Relaxed point defects in ScAl3N4 (Pmn21)

Each is one defect in a periodic cell, named by the atoms that it adds and removes. Nearby atoms may have rearranged, and its site needn't be the most stable one. Unless it was free, the lattice is the bulk crystal's, which may come from another functional.

F in place of one N atom (Al24FN31Sc8, charge -2), loosely relaxed in r2SCAN:
64
Lattice="6.4425 5.5731 -5.0283 6.4425 -5.5731 -5.0283 -6.4425 5.5731 -5.0283" pbc="T T T"
N 6.405 4.653 -13.113
Al 4.828 3.744 -12.538
Al 8.004 3.721 -12.544
Sc 3.339 6.503 -12.474
N 1.685 3.711 -10.666
N 1.718 9.216 -10.682
N 9.617 0.865 -10.557
N 6.422 1.079 -10.612
N 8.118 3.65 -10.64
N 4.699 3.653 -10.64
N 3.208 0.883 -10.478
N 3.127 6.446 -10.286
Sc 6.391 4.86 -10.164
Al 1.571 1.904 -10.131
Al 4.807 1.883 -10.008
Al 8.05 1.877 -10.021
Al 3.196 4.562 -10.001
Al 1.565 7.478 -10.001
N -1.544 1.994 -8.32
N 1.393 1.981 -8.277
N 3.18 -1.052 -8.151
N 9.655 -1.04 -8.158
N 4.89 1.883 -8.122
N 7.974 1.876 -8.124
N 3.195 4.425 -8.123
N -1.48 7.543 -8.107
N 1.452 7.531 -8.123
N 6.424 -0.876 -7.961
N 6.413 4.648 -7.914
N -0.028 4.726 -7.91
Sc 3.188 6.486 -7.706
Al -0.13 0.968 -7.622
Al 4.795 -1.846 -7.544
Al 8.057 -1.813 -7.502
Sc 3.087 0.952 -7.512
Al 6.431 0.997 -7.524
Al -1.634 3.687 -7.548
Al 1.566 3.673 -7.54
Al 4.814 3.661 -7.522
Al 8.03 3.663 -7.542
Al -0.014 6.604 -7.467
F 1.238 0.503 -6.397
N 6.408 -4.445 -5.735
N 4.689 -1.882 -5.677
N -1.74 3.613 -5.661
N 6.428 1.113 -5.628
N 1.698 3.56 -5.644
N 4.69 3.646 -5.64
N 3.311 0.891 -5.273
Sc 6.423 4.693 -5.186
Al 4.78 -3.682 -5.142
Sc 6.403 -0.895 -5.056
Sc -0.017 4.614 -5.092
Al 3.195 -1.001 -4.983
Al -1.537 1.793 -5.043
Al 4.851 1.908 -4.959
Al -3.24 4.578 -5.016
Al 3.193 4.582 -5.031
Al 1.599 1.814 -4.866
N 3.195 -1.118 -3.105
N -1.546 1.964 -3.11
N 1.588 1.984 -2.984
Sc 3.268 0.91 -2.577
Al 0.007 1.012 -2.634

F in place of one N atom (Al24FN31Sc8, charge -1, atomic moments summing to 0.5 μB), loosely relaxed in r2SCAN:
64
Lattice="6.4425 5.5731 -5.0283 6.4425 -5.5731 -5.0283 -6.4425 5.5731 -5.0283" pbc="T T T"
N 6.42 4.751 -12.911
Al 4.798 3.767 -12.529
Al 8.042 3.768 -12.517
N 6.434 1.086 -10.692
N 4.717 3.646 -10.66
N 1.677 9.229 -10.665
N 1.699 3.638 -10.631
N 8.139 3.658 -10.644
N 3.223 0.869 -10.48
N 9.63 0.867 -10.515
N 3.18 6.429 -10.354
Sc 6.427 4.676 -10.106
Al 1.612 1.859 -10.043
Al 4.821 1.867 -10.039
Al 8.046 1.869 -10.048
Al 3.214 4.524 -9.998
Sc -0.073 4.623 -9.969
Al 1.566 7.481 -10.006
Sc -0.019 10.232 -10.04
N -1.569 1.867 -8.151
N 4.966 1.882 -8.154
N 7.91 1.887 -8.156
N -1.528 7.632 -8.157
N 3.221 -1.082 -8.137
N 9.619 -1.062 -8.134
N 1.532 1.847 -8.149
N 3.331 4.365 -8.133
F 1.11 5.29 -8.116
N 1.459 7.653 -8.148
N 6.42 -0.928 -7.958
N 6.435 4.68 -7.951
Sc 3.124 6.43 -7.667
Al 4.812 -1.912 -7.512
Al 8.03 -1.899 -7.492
Sc 3.254 0.89 -7.541
Al 6.437 0.937 -7.504
Sc 9.618 0.921 -7.509
Al -0.026 1.045 -7.499
Al 1.724 3.588 -7.514
Al 4.893 3.649 -7.504
Al -1.65 3.698 -7.527
Al 7.991 3.661 -7.517
Al -0.053 6.709 -7.542
N 6.426 -4.492 -5.611
N 4.689 -1.947 -5.634
N -0.017 1.131 -5.604
N 6.43 1.08 -5.612
N -1.793 3.601 -5.604
N 1.724 3.633 -5.642
N 4.723 3.646 -5.622
N 3.218 0.87 -5.372
Sc -0.052 4.623 -5.137
Al 4.789 -3.719 -5.015
Al 3.206 -1.025 -4.966
Al -1.642 1.866 -4.958
Al 1.607 1.875 -4.963
Al 4.834 1.88 -4.984
Al -3.256 4.573 -5.004
Al 3.211 4.585 -5.006
N 3.117 -1.172 -3.107
N -1.536 1.882 -3.082
N 1.51 1.896 -3.085
Sc 3.297 0.843 -2.601
Al -0.011 0.975 -2.47

F in place of one N atom (Al24FN31Sc8, charge +1, atomic moments summing to 0.4 μB), loosely relaxed in r2SCAN:
64
Lattice="6.4425 5.5731 -5.0283 6.4425 -5.5731 -5.0283 -6.4425 5.5731 -5.0283" pbc="T T T"
N 6.45 4.731 -12.97
Al 8.051 3.72 -12.558
Al 4.839 3.746 -12.549
N 6.444 1.057 -10.675
N 1.771 3.643 -10.668
N 8.15 3.644 -10.681
N 4.753 3.654 -10.671
N 1.733 9.225 -10.663
N 3.234 0.884 -10.467
N 9.675 0.888 -10.453
N 3.23 6.465 -10.455
Sc 6.452 4.681 -10.096
Al 1.635 1.884 -10.033
Al 4.829 1.885 -10.039
Al 8.065 1.88 -10.042
Al 3.258 4.58 -10.036
Al 1.622 7.463 -10.038
N 3.23 -1.107 -8.154
N 4.961 1.916 -8.157
N 7.939 1.914 -8.159
N 3.341 4.472 -8.158
N 1.493 7.517 -8.159
N -1.526 7.571 -8.152
N 9.668 -1.076 -8.147
N 1.545 1.918 -8.143
N -1.492 1.957 -8.149
F -0.696 5.012 -8.134
N 6.456 4.705 -7.93
N 6.452 -0.894 -7.834
Sc 3.255 0.889 -7.578
Sc 9.659 0.912 -7.592
Sc 3.21 6.467 -7.593
Al 4.807 -1.907 -7.505
Al 8.098 -1.9 -7.514
Al 0.018 1.033 -7.513
Al 6.449 1.016 -7.505
Al -1.827 3.637 -7.49
Al 1.827 3.637 -7.491
Al 4.901 3.684 -7.515
Al 8.008 3.684 -7.514
Al -0.031 6.755 -7.494
N 6.453 -4.448 -5.621
N 4.705 -1.92 -5.626
N 0.009 1.123 -5.628
N 6.447 1.115 -5.617
N -1.691 3.68 -5.648
N 1.749 3.652 -5.62
N 4.742 3.661 -5.637
N 3.234 0.881 -5.413
Sc 6.468 -0.921 -5.257
Sc 6.458 4.681 -5.072
Al 4.835 -3.684 -5.01
Al 3.198 -1.001 -5.01
Al -1.603 1.886 -5.004
Al 1.624 1.873 -5.001
Al 4.831 1.902 -5.002
Al -3.22 4.591 -5.007
Sc 0.036 4.643 -4.996
Al 3.254 4.591 -5.001
N 3.125 -1.102 -3.127
N -1.505 1.92 -3.123
N 1.504 1.926 -3.123
Sc 3.219 0.918 -2.574
Al 0.002 1.007 -2.483

F in place of one N atom (Al24FN31Sc8, charge -4), loosely relaxed in r2SCAN:
64
Lattice="6.4425 5.5731 -5.0283 6.4425 -5.5731 -5.0283 -6.4425 5.5731 -5.0283" pbc="T T T"
N 6.443 4.65 -13.029
Al 4.855 3.731 -12.495
Al 8.03 3.731 -12.494
Sc 3.394 6.485 -12.431
N 1.712 3.682 -10.698
N 1.682 9.217 -10.654
N 3.24 0.857 -10.551
N 9.646 0.857 -10.551
N 6.443 1.036 -10.589
N 4.722 3.625 -10.618
N 8.163 3.626 -10.618
Al 1.626 1.87 -10.178
Sc 6.442 4.928 -10.238
N 3.058 6.407 -10.222
Al 4.814 1.847 -9.998
Al 8.072 1.848 -9.998
Al 3.214 4.526 -9.982
Al 1.546 7.475 -9.978
N -1.52 1.914 -8.34
N 1.519 1.913 -8.34
N 3.182 -1.046 -8.121
N 9.703 -1.046 -8.121
N 4.892 1.851 -8.105
N 7.993 1.851 -8.105
N 3.21 4.384 -8.107
N -1.453 7.551 -8.098
N 1.453 7.551 -8.098
N 6.442 -0.909 -7.993
N 6.442 4.625 -7.93
N 0 4.773 -7.931
Sc 3.16 6.448 -7.694
Al 4.805 -1.852 -7.541
Al 8.08 -1.853 -7.542
Al 0 1.004 -7.462
Al 6.443 0.962 -7.538
Al -1.582 3.6 -7.485
Al 1.581 3.6 -7.484
Al 4.85 3.645 -7.524
Al 8.035 3.645 -7.524
Sc 3.049 0.912 -7.404
Al 0 6.607 -7.445
F 0 2.735 -6.634
N 6.443 -4.455 -5.765
N 4.73 -1.891 -5.669
N 6.443 1.089 -5.641
N -1.858 3.594 -5.57
N 1.858 3.594 -5.57
N 4.761 3.644 -5.625
N 3.386 0.834 -5.196
Sc 0 4.497 -5.154
Al 4.817 -3.703 -5.15
Sc 6.442 4.721 -5.103
Al 3.229 -1.046 -4.953
Sc 6.443 -0.915 -5.036
Al -1.603 1.728 -4.966
Al 1.604 1.727 -4.967
Al -3.273 4.596 -4.99
Al 3.273 4.596 -4.99
Al 4.898 1.902 -4.95
N 3.232 -1.188 -3.078
N -1.587 1.944 -3.034
N 1.587 1.943 -3.036
Sc 3.283 0.876 -2.665
Al 0 0.982 -2.665

F in place of one N atom (Al24FN31Sc8, charge -3, atomic moments summing to 0.5 μB), loosely relaxed in r2SCAN:
64
Lattice="6.4425 5.5731 -5.0283 6.4425 -5.5731 -5.0283 -6.4425 5.5731 -5.0283" pbc="T T T"
N 6.38 4.624 -13.177
Al 4.826 3.73 -12.566
Al 7.994 3.733 -12.532
Sc 3.347 6.505 -12.468
N 4.704 3.616 -10.68
N 1.715 3.723 -10.657
N 1.723 9.216 -10.684
N 9.635 0.865 -10.584
N 6.426 1.054 -10.616
N 8.132 3.616 -10.631
N 3.211 0.869 -10.476
N 3.072 6.46 -10.315
Sc 6.339 4.915 -10.172
Al 1.579 1.914 -10.13
Al 4.815 1.871 -10.02
Al 8.061 1.862 -10.032
Al 3.257 4.586 -10.001
Al 1.542 7.489 -10.005
N -1.546 1.993 -8.338
N 1.387 1.983 -8.271
N 3.182 -1.049 -8.155
N 9.656 -1.039 -8.17
N 4.897 1.886 -8.133
N 7.979 1.871 -8.133
N 3.188 4.404 -8.125
N -1.485 7.516 -8.119
N 1.456 7.529 -8.125
N 6.437 -0.865 -7.954
N 6.436 4.644 -7.862
N -0.029 4.718 -7.907
Sc 3.228 6.485 -7.766
Al -0.132 0.952 -7.624
Al 4.8 -1.813 -7.529
Al 8.068 -1.806 -7.493
Sc 3.083 0.954 -7.522
Al 6.436 1.003 -7.531
Al -1.632 3.67 -7.541
Al 1.568 3.674 -7.535
Al 4.818 3.668 -7.536
Al 8.04 3.656 -7.544
Al -0.006 6.597 -7.468
F 1.279 0.318 -6.526
N 6.416 -4.423 -5.739
N 4.7 -1.849 -5.662
N -1.741 3.564 -5.658
N 4.682 3.637 -5.653
N 6.407 1.118 -5.636
N 1.709 3.587 -5.64
N 3.28 0.903 -5.283
Al 4.78 -3.668 -5.158
Sc 6.419 4.699 -5.235
Sc 6.426 -0.888 -5.052
Sc -0.027 4.584 -5.092
Al 3.176 -1.001 -4.984
Al -1.508 1.691 -5.021
Al 4.832 1.906 -4.969
Al -3.228 4.554 -5.017
Al 3.202 4.597 -5.043
Al 1.573 1.837 -4.858
N 3.203 -1.119 -3.103
N -1.53 2.02 -3.085
N 1.587 1.992 -2.97
Sc 3.256 0.906 -2.578
Al -0.006 1.016 -2.64

F in place of one N atom (Al60FN79Sc20, charge +2), relaxed in r2SCAN:
160
Lattice="-12.885 0 0 -6.4425 -5.5731 10.0565 -6.4425 11.1462 5.0283" pbc="T T T"
N -14.373 1.935 1.91
N -11.372 1.91 1.912
N -7.941 1.913 1.921
N -4.939 1.914 1.923
N -12.885 -0.877 2.124
N -6.446 -0.891 2.129
Sc -9.635 0.844 2.445
Sc -3.226 0.876 2.448
Al -8.002 3.684 2.538
Al -4.855 3.686 2.539
Al -12.883 0.992 2.553
Al -6.438 0.983 2.554
Al -10.978 3.52 2.621
Al -14.676 3.602 2.576
N -14.605 -1.924 4.426
N -11.166 -1.926 4.425
N -8.154 -1.918 4.447
N -4.729 -1.915 4.446
N -12.882 1.109 4.432
N -6.442 1.091 4.448
N -14.574 3.678 4.407
N -11.181 3.671 4.418
N -8.173 3.654 4.417
N -4.707 3.651 4.419
N -12.887 6.62 4.416
N -6.444 6.662 4.439
N -17.609 9.213 4.431
N -14.598 9.202 4.425
N -11.172 9.202 4.424
N -8.166 9.216 4.433
N -16.096 0.89 4.626
N -9.669 0.885 4.621
N -16.107 6.452 4.637
N -9.663 6.453 4.637
Sc -12.886 -0.914 4.978
Sc -6.442 -0.912 5.03
Al -8.06 1.885 5.047
Al -4.823 1.884 5.049
Sc -6.437 4.655 4.989
Sc -12.884 10.231 4.987
Sc -6.444 10.233 4.973
Al -16.098 -0.995 5.052
Al -9.672 -1.001 5.053
Al -14.489 1.881 5.056
Al -11.276 1.867 5.064
Al -16.107 4.584 5.068
Al -9.65 4.591 5.076
Sc -12.883 4.651 5.098
Al -17.722 7.45 5.063
Al -14.51 7.444 5.071
Al -11.263 7.445 5.07
Al -8.049 7.453 5.064
Al -16.104 10.122 5.055
Al -9.669 10.129 5.06
N -14.383 -3.653 6.947
N -11.385 -3.654 6.947
N -16.096 -1.096 6.943
N -9.675 -1.097 6.941
N -17.817 1.929 6.935
N -14.379 1.937 6.933
N -11.386 1.935 6.937
N -7.953 1.931 6.932
N -16.095 4.471 6.947
N -17.831 7.484 6.943
N -14.375 7.48 6.947
N -11.392 7.488 6.947
N -7.943 7.488 6.945
N -16.098 10.002 6.945
N -7.947 -3.659 6.951
N -4.94 -3.656 6.952
N -9.673 4.473 6.95
N -9.671 10.021 6.951
N -12.884 -0.875 7.151
N -19.327 4.687 7.155
N -12.883 4.69 7.204
N -6.444 -0.88 7.28
Sc -16.095 0.917 7.488
Sc -9.67 0.914 7.493
Sc -16.108 6.482 7.509
Sc -9.663 6.485 7.515
Al -17.671 -1.906 7.563
Al -14.483 -1.885 7.566
Al -11.286 -1.886 7.567
Al -8.101 -1.909 7.561
Al -12.885 1.005 7.572
Al -6.444 1.056 7.56
Al -17.712 3.698 7.57
Al -14.502 3.687 7.602
Al -11.267 3.687 7.605
Al -8.056 3.699 7.572
Al -19.329 6.568 7.578
Al -12.883 6.576 7.608
Al -17.725 9.248 7.57
Al -14.482 9.245 7.585
Al -11.286 9.257 7.585
Al -8.049 9.254 7.571
N -12.884 -4.479 9.465
N -6.439 -4.462 9.472
N -17.582 -1.932 9.462
N -14.599 -1.93 9.451
N -11.171 -1.931 9.452
N -8.195 -1.934 9.456
N -19.332 1.136 9.461
N -12.887 1.107 9.459
N -14.612 3.648 9.474
N -17.601 3.654 9.453
N -11.161 3.651 9.475
N -8.172 3.659 9.454
N -19.328 6.675 9.465
N -12.884 6.68 9.485
N -16.1 -4.708 9.686
N -9.664 -4.703 9.683
Sc -19.334 -0.906 9.679
N -16.108 0.88 9.663
N -9.667 0.882 9.663
N -16.106 6.455 9.675
N -9.665 6.46 9.679
Sc -12.883 -0.908 9.993
Sc -19.328 4.664 10.002
Sc -12.887 4.662 10.015
Al -17.705 -3.703 10.075
Al -14.49 -3.695 10.086
Al -11.276 -3.696 10.088
Al -8.058 -3.701 10.077
Al -16.086 -0.993 10.064
Al -9.686 -0.993 10.07
Al -20.959 1.896 10.07
Al -17.704 1.891 10.069
Al -14.496 1.882 10.089
Al -11.278 1.883 10.087
Al -16.109 4.577 10.095
Al -9.665 4.581 10.096
Al -20.937 7.456 10.092
Al -17.717 7.454 10.09
Al -14.501 7.451 10.097
Al -11.27 7.455 10.097
N -16.066 -1.093 11.958
N -9.687 -1.091 11.962
N -20.853 1.935 11.958
N -17.826 1.915 11.959
N -14.385 1.918 11.972
N -11.393 1.923 11.97
N -22.559 4.474 11.984
N -16.105 4.464 11.983
F -19.487 -0.8 12.061
N -12.877 -0.879 12.172
N -19.33 4.682 12.182
N -12.889 4.692 12.19
Sc -22.574 0.921 12.534
Sc -16.092 0.92 12.535
Sc -22.543 6.482 12.532
Sc -16.113 6.476 12.53
Al -12.886 0.998 12.608
Al -19.347 1.207 12.643
Al -20.952 3.714 12.6
Al -17.712 3.705 12.599
Al -14.491 3.687 12.607
Al -11.285 3.69 12.605
Al -19.326 6.569 12.603
Al -12.885 6.569 12.609

F in place of one N atom (Al60FN79Sc20), relaxed in r2SCAN:
160
Lattice="-12.885 0 0 -6.4425 -5.5731 10.0565 -6.4425 11.1462 5.0283" pbc="T T T"
N -14.4 1.939 1.898
N -11.37 1.941 1.909
N -7.932 1.905 1.912
N -4.966 1.89 1.913
N -12.889 -0.86 2.117
N -6.446 -0.899 2.119
N -6.46 4.69 2.127
Sc -3.245 0.88 2.445
Sc -9.662 0.914 2.468
Al -12.876 1.035 2.537
Al -14.762 3.623 2.547
Al -11.187 3.747 2.534
Al -6.454 0.966 2.551
Al -8.011 3.668 2.556
Al -4.927 3.656 2.556
N -14.606 -1.916 4.407
N -11.163 -1.915 4.413
N -8.167 -1.928 4.42
N -4.72 -1.923 4.417
N -12.879 1.12 4.424
N -6.439 1.08 4.441
N -11.114 3.627 4.444
N -8.14 3.638 4.44
N -4.733 3.638 4.436
N -14.609 3.669 4.385
N -12.891 6.67 4.401
N -6.442 6.681 4.424
N -17.604 9.233 4.42
N -14.605 9.24 4.426
N -11.167 9.226 4.416
N -8.165 9.229 4.42
N -16.102 0.885 4.618
N -9.652 0.875 4.641
N -9.663 6.448 4.628
N -16.107 6.455 4.588
Sc -12.842 4.647 4.947
Al -16.104 -0.999 5.045
Sc -12.886 -0.9 4.955
Sc -6.446 -0.926 4.986
Al -14.493 1.89 5.041
Al -16.118 4.591 5.043
Sc -6.439 4.674 4.986
Al -17.71 7.46 5.029
Al -14.508 7.459 5.029
Al -11.269 7.455 5.039
Al -8.056 7.457 5.037
Al -9.666 10.143 5.046
Sc -12.885 10.242 4.975
Sc -6.442 10.24 4.97
Al -9.662 -0.999 5.055
Al -11.253 1.874 5.061
Al -8.048 1.872 5.066
Al -4.832 1.873 5.06
Al -9.638 4.568 5.066
Al -16.107 10.156 5.057
N -14.384 -3.64 6.918
N -11.388 -3.64 6.922
N -7.941 -3.645 6.936
N -4.947 -3.648 6.922
N -16.105 -1.098 6.93
N -9.662 -1.1 6.947
N -17.822 1.916 6.944
N -14.38 1.931 6.922
N -11.372 1.913 6.947
N -16.098 4.475 6.928
N -17.823 7.502 6.919
N -14.39 7.49 6.918
N -11.391 7.486 6.922
N -7.939 7.498 6.924
N -16.106 10.047 6.944
N -9.672 10.028 6.936
N -7.938 1.918 6.952
N -9.652 4.474 6.951
N -12.889 -0.87 7.125
N -19.32 4.694 7.147
N -12.875 4.685 7.132
N -6.441 -0.882 7.174
Al -14.489 -1.878 7.549
Al -11.287 -1.877 7.548
Sc -16.097 0.909 7.494
Sc -9.656 0.906 7.517
Sc -16.109 6.487 7.486
Sc -9.66 6.485 7.478
Al -17.708 -1.887 7.556
Al -8.056 -1.883 7.578
Al -12.882 1.004 7.566
Al -6.437 1.002 7.583
Al -17.711 3.694 7.555
Al -14.486 3.695 7.559
Al -11.266 3.687 7.563
Al -8.042 3.694 7.567
Al -19.323 6.578 7.555
Al -12.889 6.565 7.553
Al -11.286 9.248 7.561
Al -17.72 9.271 7.556
Al -14.498 9.257 7.56
Al -8.047 9.263 7.553
N -17.583 -1.929 9.43
N -14.595 -1.927 9.427
N -11.186 -1.932 9.424
N -17.597 3.663 9.435
N -14.604 3.654 9.446
N -11.159 3.653 9.45
N -8.159 3.666 9.444
N -19.325 6.684 9.441
N -12.889 6.674 9.445
N -12.89 -4.468 9.451
N -6.442 -4.463 9.458
N -8.171 -1.918 9.464
N -19.322 1.097 9.476
N -12.887 1.105 9.457
N -9.662 6.464 9.647
N -16.106 -4.686 9.662
N -9.67 -4.691 9.667
N -16.105 0.878 9.663
N -9.656 0.88 9.703
N -16.106 6.463 9.653
Sc -19.297 -0.92 9.984
Sc -12.893 -0.91 10.011
Sc -19.32 4.674 9.999
Sc -12.882 4.663 10.005
Al -17.708 -3.684 10.084
Al -14.496 -3.686 10.081
Al -11.286 -3.689 10.08
Al -8.06 -3.69 10.065
Al -16.086 -1.009 10.083
Al -9.701 -1.016 10.078
Al -20.93 1.911 10.092
Al -17.704 1.898 10.067
Al -14.5 1.885 10.088
Al -11.278 1.889 10.087
Al -16.102 4.583 10.078
Al -9.661 4.585 10.077
Al -20.937 7.463 10.066
Al -17.718 7.464 10.069
Al -14.497 7.454 10.079
Al -11.273 7.452 10.068
F -20.373 -0.45 11.88
N -17.818 1.994 11.938
N -15.989 -1.128 11.955
N -9.848 -1.148 11.954
N -14.405 1.916 11.971
N -11.379 1.923 11.971
N -20.816 2.022 11.966
N -22.559 4.502 11.967
N -16.097 4.496 11.967
N -19.323 4.729 12.172
N -12.888 4.694 12.177
Sc -22.521 0.893 12.449
Sc -16.147 0.871 12.501
Sc -22.549 6.504 12.518
Sc -16.111 6.499 12.514
Al -12.892 0.999 12.594
Al -19.304 1.104 12.584
Al -20.94 3.747 12.598
Al -17.714 3.734 12.59
Al -14.499 3.687 12.591
Al -11.273 3.696 12.593
Al -19.329 6.594 12.591
Al -12.884 6.576 12.594
